Relaxed surfaces of ZrGeSb (P4/nmm)

Miller indices refer to the conventional cell with roughly a = 3.8 Å, c = 8.7 Å. A slab's termination, or an adsorbate's site, needn't be the most stable one. Unless it was free, the lattice is the bulk crystal's, which may come from another functional.

A (001) slab (2 Ge, 2 Sb and 2 Zr atoms), relaxed in RPBE:
6
Lattice="3.8667 0 0 0 3.8667 0 0 0 21.8141" pbc="T T F"
Sb 2.9 2.9 7.652
Zr 0.967 0.967 8.711
Ge 2.9 0.967 10.907
Ge 0.967 2.9 10.907
Zr 2.9 2.9 13.103
Sb 0.967 0.967 14.162

A (001) slab with H added as an adsorbate (4 Ge, 1 H, 4 Sb and 4 Zr atoms), relaxed in RPBE with the first 8 atoms held:
13
Lattice="3.8667 3.8667 0 -3.8667 3.8667 0 0 0 21.8141" pbc="T T F"
Sb -0.967 2.9 6.402
Sb 2.9 2.9 6.402
Zr 0.967 0.967 7.461
Zr 0.967 4.833 7.461
Ge -0.967 0.967 9.657
Ge -2.9 2.9 9.657
Ge 0.967 2.9 9.657
Ge -0.967 4.833 9.657
Zr -0.968 2.899 11.848
Zr 2.902 2.902 11.848
Sb 0.965 4.832 12.931
Sb 0.97 0.97 13.016
H 0.979 0.979 14.737

A (001) slab with H added as an adsorbate (4 Ge, 1 H, 4 Sb and 4 Zr atoms), relaxed in RPBE with the first 8 atoms held:
13
Lattice="3.8667 3.8667 0 -3.8667 3.8667 0 0 0 21.8141" pbc="T T F"
Sb -0.967 2.9 6.402
Sb 2.9 2.9 6.402
Zr 0.967 0.967 7.461
Zr 0.967 4.833 7.461
Ge -0.967 0.967 9.657
Ge -2.9 2.9 9.657
Ge 0.967 2.9 9.657
Ge -0.967 4.833 9.657
H 1.977 4.833 11.729
Zr -0.977 2.882 11.864
Zr 2.89 2.918 11.864
Sb -2.875 4.833 12.919
Sb 0.878 4.833 13.312

A (001) slab with OH added as an adsorbate (4 Ge, 1 H, 1 O, 4 Sb and 4 Zr atoms), relaxed in RPBE with the first 8 atoms held:
14
Lattice="3.8667 3.8667 0 -3.8667 3.8667 0 0 0 21.8141" pbc="T T F"
Sb -0.967 2.9 6.402
Sb 2.9 2.9 6.402
Zr 0.967 0.967 7.461
Zr 0.967 4.833 7.461
Ge -0.967 0.967 9.657
Ge -2.9 2.9 9.657
Ge 0.967 2.9 9.657
Ge -0.967 4.833 9.657
Zr -0.965 2.899 11.843
Zr 2.901 2.901 11.843
Sb -2.899 4.833 12.929
Sb 0.969 4.833 12.945
O 0.821 0.973 14.958
H -2.152 4.814 15.343

A (001) slab with OH added as an adsorbate (4 Ge, 1 H, 1 O, 4 Sb and 4 Zr atoms), relaxed in RPBE with the first 8 atoms held:
14
Lattice="3.8667 3.8667 0 -3.8667 3.8667 0 0 0 21.8141" pbc="T T F"
Sb -0.967 2.9 6.402
Sb 2.9 2.9 6.402
Zr 0.967 0.967 7.461
Zr 0.967 4.833 7.461
Ge -0.967 0.967 9.657
Ge -2.9 2.9 9.657
Ge 0.967 2.9 9.657
Ge -0.967 4.833 9.657
Zr -0.849 2.818 11.883
Zr 2.783 2.818 11.883
O 0.967 1.873 12.542
H -2.9 4.736 12.62
Sb 0.967 4.827 13.038
Sb -2.901 3.303 14.366
